Relaxed structures: Fm-3m SrF2(110) on Pca21 HfO2(110)

3 cells of SrF2(110) on 2 of HfO2(110), with [1-1-2] along [1-10]; the film is strained by +2.4% and +0.7% in the plane and −1.3% along its normal. The learned potential PET-MAD placed the film on the substrate, for up to three pairs of terminations. DFT then relaxed up to 6 Å on each side of the interface, with the rest of the substrate held and the rest of the film rigid, and the same atoms of each slab alone.

The interface (54 F, 40 Hf, 80 O and 27 Sr atoms), relaxed in r2SCAN+rVV10:
201
Lattice="0 7.2403 0 -10.0742 0 0 0 0 48" pbc="T T F"
O -6.673 0.472 6.585
O -1.636 0.472 6.585
O -8.86 3.314 6.553
O -3.823 3.314 6.553
O -6.254 3.242 6.729
O -1.217 3.242 6.729
Hf -5.096 1.577 7.03
Hf -0.059 1.577 7.03
Hf -10.042 4.904 6.997
Hf -5.005 4.904 6.997
O -9.226 6.813 7.076
O -4.189 6.813 7.076
O -6.809 5.319 7.888
O -1.772 5.319 7.888
Hf -7.547 3.36 8.307
Hf -2.51 3.36 8.307
Hf -7.533 7.155 8.329
Hf -2.496 7.155 8.329
O -8.802 1.675 8.655
O -3.765 1.675 8.655
O -6.259 1.631 8.764
O -1.222 1.631 8.764
O -9.323 4.509 8.757
O -4.286 4.509 8.757
O -8.816 6.786 10.13
O -3.778 6.786 10.13
O -6.851 3.944 10.178
O -1.814 3.944 10.178
O -6.296 6.698 10.271
O -1.259 6.698 10.271
Hf -10.053 1.244 10.443
Hf -5.016 1.244 10.443
Hf -5.059 5.037 10.59
Hf -0.022 5.037 10.59
O -9.371 3.073 11.039
O -4.334 3.073 11.039
O -6.862 1.577 11.483
O -1.824 1.577 11.483
Hf -7.553 6.875 11.989
Hf -2.515 6.875 11.989
Hf -7.553 3.377 12.117
Hf -2.515 3.377 12.117
O -9.38 0.687 12.338
O -4.343 0.687 12.338
O -8.813 5.201 12.263
O -3.776 5.201 12.263
O -6.295 5.086 12.373
O -1.258 5.086 12.373
O -6.862 0.195 13.814
O -1.824 0.195 13.814
O -8.813 3.036 13.778
O -3.776 3.036 13.778
O -6.295 2.921 13.889
O -1.258 2.921 13.889
Hf -10.071 4.745 14.034
Hf -5.034 4.745 14.034
Hf -10.071 1.247 14.162
Hf -5.034 1.247 14.162
O -9.38 6.545 14.668
O -4.343 6.545 14.668
O -6.862 5.05 15.101
O -1.824 5.05 15.101
Hf -7.553 3.107 15.607
Hf -2.515 3.107 15.607
Hf -7.553 6.85 15.734
Hf -2.515 6.85 15.734
O -8.813 1.434 15.88
O -3.776 1.434 15.88
O -6.295 1.319 15.99
O -1.258 1.319 15.99
O -9.38 4.16 15.955
O -4.343 4.16 15.955
O -6.862 3.668 17.431
O -1.824 3.668 17.431
O -8.813 6.509 17.395
O -3.776 6.509 17.395
O -6.295 6.394 17.506
O -1.258 6.394 17.506
Hf -10.071 0.978 17.651
Hf -5.034 0.978 17.651
Hf -10.071 4.721 17.779
Hf -5.034 4.721 17.779
O -9.38 2.78 18.278
O -4.342 2.783 18.272
O -6.866 1.284 18.698
O -1.822 1.284 18.711
Hf -7.569 6.569 19.184
Hf -2.526 6.579 19.211
Hf -7.539 3.087 19.335
Hf -2.511 3.088 19.327
O -8.814 4.897 19.506
O -3.778 4.911 19.511
O -9.384 0.386 19.597
O -4.33 0.418 19.591
O -6.298 4.788 19.624
O -1.261 4.786 19.631
O -8.785 2.719 21.012
O -3.731 2.736 21.003
O -6.798 7.113 20.973
O -1.799 7.071 21.031
O -6.287 2.651 21.115
O -1.231 2.66 21.101
Hf -10.051 4.421 21.317
Hf -5.038 1.015 21.445
Hf -5.005 4.426 21.358
Hf -0.015 0.945 21.487
O -9.334 6.226 21.925
O -4.376 6.293 21.924
O -6.755 4.727 22.509
O -1.662 4.822 22.62
Hf -7.627 2.797 22.796
Hf -2.461 2.804 22.784
Hf -7.519 6.61 22.756
Hf -2.63 6.705 22.882
O -8.775 1.079 23.091
O -3.772 1.213 23.088
O -6.358 1.027 23.239
O -1.309 1.003 23.18
O -9.344 3.794 23.193
O -4.185 3.88 23.168
F -7.97 5.86 24.706
F -2.1 3.079 24.889
Sr -0.426 5.118 24.896
F -2.702 6.194 24.879
F -7.183 3.064 24.965
Sr -4.628 2.711 25.203
Sr -7.808 0.782 25.64
F -5.48 0.67 25.856
F -9.974 7.204 26.016
F -0.094 4.146 27.086
F -5.213 4.199 27.107
Sr -1.042 1.656 27.282
F -3.477 1.845 27.254
Sr -4.324 6.56 27.333
Sr -7.685 4.247 27.353
F -8.573 1.972 27.52
F -6.998 6.531 27.459
F -2.009 6.704 27.634
F -5.172 0.551 29.321
Sr -4.313 2.935 29.308
F -6.796 2.998 29.305
F -1.784 2.959 29.296
Sr -0.992 5.359 29.3
F -0.111 0.526 29.361
Sr -7.713 0.555 29.399
F -8.579 5.34 29.353
F -3.567 5.273 29.359
F -3.496 1.725 31.349
Sr -0.98 1.739 31.349
F -8.538 1.755 31.349
F -0.138 4.138 31.349
Sr -7.696 4.152 31.349
F -5.18 4.168 31.349
F -6.854 6.552 31.349
Sr -4.338 6.566 31.349
F -1.822 6.582 31.349
Sr -7.696 0.532 33.364
F -5.18 0.548 33.364
F -0.138 0.518 33.364
F -6.854 2.932 33.364
Sr -4.338 2.946 33.364
F -1.822 2.961 33.364
F -3.496 5.345 33.364
F -8.538 5.375 33.364
Sr -0.98 5.359 33.364
F -3.496 1.725 35.379
Sr -0.98 1.739 35.379
F -8.538 1.755 35.379
F -0.138 4.138 35.379
Sr -7.696 4.152 35.379
F -5.18 4.168 35.379
F -6.854 6.552 35.379
Sr -4.338 6.566 35.379
F -1.822 6.582 35.379
Sr -7.696 0.533 37.369
F -5.179 0.545 37.407
F -0.14 0.523 37.406
F -6.857 2.936 37.406
Sr -4.338 2.946 37.369
F -1.821 2.958 37.407
F -3.498 5.349 37.406
F -8.537 5.372 37.407
Sr -0.98 5.36 37.369
F -3.492 1.722 39.383
F -8.544 1.757 39.381
F -0.134 4.136 39.383
F -5.186 4.17 39.381
F -6.851 6.549 39.383
F -1.828 6.584 39.381
Sr -0.98 1.739 39.48
Sr -7.696 4.152 39.48
Sr -4.338 6.566 39.48
Sr -7.698 0.532 41.258
Sr -4.34 2.945 41.258
Sr -0.982 5.358 41.258
F -0.086 0.43 41.389
F -5.236 0.633 41.395
F -6.802 2.843 41.389
F -1.878 3.047 41.395
F -3.444 5.257 41.389
F -8.594 5.46 41.395

The strained slab of Fm-3m SrF2(110) alone (54 F and 27 Sr atoms), relaxed in r2SCAN+rVV10:
81
Lattice="0 7.2403 0 -10.0742 0 0 0 0 30.24" pbc="T T F"
F -0.081 0.439 7.092
F -5.232 0.641 7.091
F -6.797 2.853 7.092
F -1.874 3.054 7.091
F -3.439 5.266 7.092
F -8.591 5.467 7.091
Sr -7.695 0.538 7.225
Sr -4.337 2.952 7.225
Sr -0.979 5.365 7.225
Sr -0.979 1.746 9.003
Sr -7.695 4.159 9.003
Sr -4.337 6.573 9.003
F -3.49 1.729 9.1
F -8.541 1.764 9.101
F -0.132 4.142 9.1
F -5.183 4.177 9.101
F -6.848 6.556 9.1
F -1.825 6.591 9.101
Sr -7.694 0.539 11.111
F -0.137 0.529 11.076
F -5.176 0.551 11.076
F -6.853 2.942 11.076
Sr -4.336 2.953 11.111
F -1.818 2.964 11.076
F -8.534 5.378 11.076
F -3.495 5.356 11.076
Sr -0.978 5.366 11.111
F -3.494 1.732 13.102
Sr -0.978 1.746 13.102
F -8.536 1.762 13.102
F -0.136 4.146 13.102
Sr -7.694 4.16 13.102
F -5.178 4.176 13.102
F -6.853 6.559 13.102
Sr -4.336 6.573 13.102
F -1.82 6.589 13.102
Sr -7.694 0.54 15.117
F -0.136 0.526 15.117
F -5.178 0.555 15.117
F -6.853 2.939 15.117
Sr -4.336 2.953 15.117
F -1.82 2.969 15.117
F -8.536 5.382 15.117
F -3.494 5.352 15.117
Sr -0.978 5.367 15.117
F -3.494 1.732 17.132
Sr -0.978 1.746 17.132
F -8.536 1.762 17.132
F -0.136 4.146 17.132
Sr -7.694 4.16 17.132
F -5.178 4.176 17.132
F -6.853 6.559 17.132
Sr -4.336 6.573 17.132
F -1.82 6.589 17.132
Sr -7.694 0.54 19.123
Sr -4.336 2.954 19.123
Sr -0.978 5.367 19.123
F -0.139 0.53 19.16
F -5.178 0.552 19.161
F -6.855 2.943 19.16
F -1.819 2.966 19.161
F -8.536 5.379 19.161
F -3.497 5.357 19.16
F -3.49 1.73 21.137
F -8.542 1.765 21.135
F -0.132 4.143 21.137
F -5.184 4.178 21.135
F -6.849 6.557 21.137
F -1.826 6.591 21.135
Sr -0.978 1.747 21.234
Sr -7.694 4.16 21.234
Sr -4.336 6.573 21.234
Sr -7.696 0.539 23.012
Sr -4.338 2.953 23.012
Sr -0.98 5.366 23.012
F -0.084 0.438 23.143
F -5.234 0.641 23.149
F -6.8 2.851 23.143
F -1.876 3.054 23.149
F -3.442 5.264 23.143
F -8.592 5.468 23.149

The interface (54 F, 40 Hf, 80 O and 27 Sr atoms), relaxed in r2SCAN+rVV10:
201
Lattice="0 7.2403 0 -10.0742 0 0 0 0 50.4" pbc="T T F"
O -7.279 5.448 7.392
O -2.242 5.448 7.392
Hf -7.733 3.586 8.158
Hf -2.696 3.586 8.158
O -8.729 1.646 8.279
O -6.272 1.599 8.276
O -3.692 1.646 8.279
O -1.235 1.599 8.276
Hf -7.48 7.216 8.326
Hf -2.443 7.216 8.326
O -9.501 4.338 8.438
O -4.464 4.338 8.438
O -8.838 6.777 9.779
O -3.801 6.777 9.779
Hf -10.068 1.331 9.902
Hf -5.031 1.331 9.902
O -6.934 4.017 9.863
O -1.897 4.017 9.863
O -6.289 6.713 9.933
O -1.252 6.713 9.933
Hf -10.07 5.002 10.219
Hf -5.033 5.002 10.219
O -9.409 3.06 10.74
O -4.372 3.06 10.74
O -6.886 1.602 11.095
O -1.849 1.602 11.095
Hf -7.582 6.926 11.677
Hf -2.545 6.926 11.677
Hf -7.568 3.368 11.808
Hf -2.531 3.368 11.808
O -8.808 5.207 11.931
O -3.771 5.207 11.931
O -9.385 0.696 11.985
O -4.348 0.696 11.985
O -6.296 5.075 12.033
O -1.259 5.075 12.033
O -8.813 3.036 13.446
O -3.776 3.036 13.446
O -6.862 0.195 13.481
O -1.824 0.195 13.481
O -6.295 2.921 13.556
O -1.258 2.921 13.556
Hf -10.071 4.745 13.702
Hf -5.034 4.745 13.702
Hf -10.071 1.247 13.83
Hf -5.034 1.247 13.83
O -9.38 6.545 14.336
O -4.343 6.545 14.336
O -6.862 5.05 14.768
O -1.824 5.05 14.768
Hf -7.553 3.107 15.274
Hf -2.515 3.107 15.274
Hf -7.553 6.85 15.402
Hf -2.515 6.85 15.402
O -8.813 1.434 15.548
O -3.776 1.434 15.548
O -9.38 4.16 15.623
O -4.343 4.16 15.623
O -6.295 1.319 15.658
O -1.258 1.319 15.658
O -6.862 3.668 17.099
O -1.824 3.668 17.099
O -8.813 6.509 17.063
O -3.776 6.509 17.063
O -6.295 6.394 17.174
O -1.258 6.394 17.174
Hf -10.071 0.978 17.319
Hf -5.034 0.978 17.319
Hf -10.071 4.721 17.447
Hf -5.034 4.721 17.447
O -9.38 2.778 17.953
O -4.343 2.778 17.953
O -6.862 1.283 18.385
O -1.824 1.283 18.385
Hf -7.553 6.581 18.892
Hf -2.515 6.581 18.892
Hf -7.553 3.083 19.019
Hf -2.515 3.083 19.019
O -9.38 0.393 19.24
O -4.343 0.393 19.24
O -8.813 4.907 19.165
O -3.776 4.907 19.165
O -6.295 4.792 19.275
O -1.258 4.792 19.275
O -8.813 2.732 20.668
O -3.77 2.726 20.669
O -6.859 7.131 20.746
O -1.821 7.124 20.725
O -1.26 2.605 20.799
O -6.303 2.668 20.792
Hf -4.995 4.446 20.918
Hf -0.023 4.447 20.908
Hf -0.043 0.901 21.051
Hf -5.026 0.958 21.057
O -9.355 6.204 21.59
O -4.367 6.266 21.578
O -1.855 4.758 21.954
O -6.689 4.766 22.257
Hf -7.612 2.786 22.511
Hf -2.496 2.85 22.568
Hf -7.517 6.59 22.721
O -8.806 1.068 22.797
O -3.737 1.137 22.789
O -9.481 3.757 22.788
O -4.328 3.86 22.81
Hf -2.553 6.482 22.777
O -6.272 1.136 22.925
O -1.27 0.988 22.961
O -1.903 3.507 24.346
O -8.79 6.037 24.326
Hf -10.019 0.427 24.424
O -7.227 3.436 24.355
Hf -5.525 4.414 24.352
O -1.234 6.078 24.398
O -3.841 6.205 24.355
Hf -4.896 0.738 24.474
O -6.34 6.44 24.486
Hf -0.061 4.277 24.569
O -9.783 2.281 25.143
O -4.672 2.669 25.109
F -4.825 0.351 26.543
Sr -3.112 4.076 26.515
F -5.537 4.788 26.498
F -9.694 7.1 26.589
F -0.419 4.424 26.735
Sr -7.095 6.743 26.823
F -2.307 1.963 27.143
F -7.708 1.74 27.282
Sr -10.052 2.071 27.432
F -2.59 5.515 28.602
Sr -3.498 0.702 28.775
F -4.259 3.133 28.794
F -7.676 5.51 28.778
Sr -6.684 3.094 28.891
Sr -0.117 5.604 28.936
F -5.935 0.653 28.988
F -0.929 0.622 29.141
F -9.215 3.34 29.235
Sr -3.445 4.322 30.84
F -7.607 1.88 30.931
F -2.623 1.948 30.895
F -5.947 4.342 30.901
F -0.986 4.374 30.905
F -9.263 6.743 30.938
Sr -6.77 6.728 30.915
F -4.218 6.695 30.881
Sr -0.081 1.923 31.024
F -5.949 0.717 32.931
Sr -3.432 0.701 32.931
F -0.916 0.687 32.93
F -9.307 3.131 32.931
Sr -6.79 3.115 32.931
F -4.274 3.101 32.93
F -7.632 5.514 32.93
F -2.591 5.544 32.931
Sr -0.074 5.528 32.931
F -7.632 1.894 34.945
F -2.591 1.924 34.946
Sr -0.074 1.908 34.946
F -5.949 4.337 34.946
Sr -3.432 4.322 34.946
F -0.916 4.308 34.945
Sr -6.79 6.735 34.946
F -4.274 6.721 34.945
F -9.307 6.751 34.946
F -5.949 0.717 36.961
Sr -3.432 0.701 36.961
F -0.916 0.687 36.96
F -9.307 3.131 36.961
Sr -6.79 3.115 36.961
F -4.274 3.101 36.96
F -7.632 5.514 36.96
F -2.591 5.544 36.961
Sr -0.074 5.528 36.961
F -7.63 1.898 38.988
F -2.591 1.921 38.989
Sr -0.075 1.909 38.951
F -5.949 4.334 38.989
Sr -3.433 4.322 38.951
F -0.914 4.312 38.988
F -9.307 6.748 38.989
Sr -6.791 6.735 38.951
F -4.272 6.725 38.988
F -5.943 0.72 40.963
F -0.92 0.685 40.965
F -9.301 3.133 40.963
F -4.278 3.098 40.965
F -7.636 5.512 40.965
F -2.585 5.546 40.963
Sr -3.432 0.702 41.062
Sr -6.79 3.115 41.062
Sr -0.074 5.528 41.062
Sr -0.073 1.907 42.84
Sr -3.431 4.321 42.84
Sr -6.789 6.734 42.84
F -7.684 1.806 42.971
F -2.535 2.009 42.977
F -0.968 4.219 42.971
F -5.893 4.423 42.977
F -4.326 6.633 42.971
F -9.251 6.836 42.977
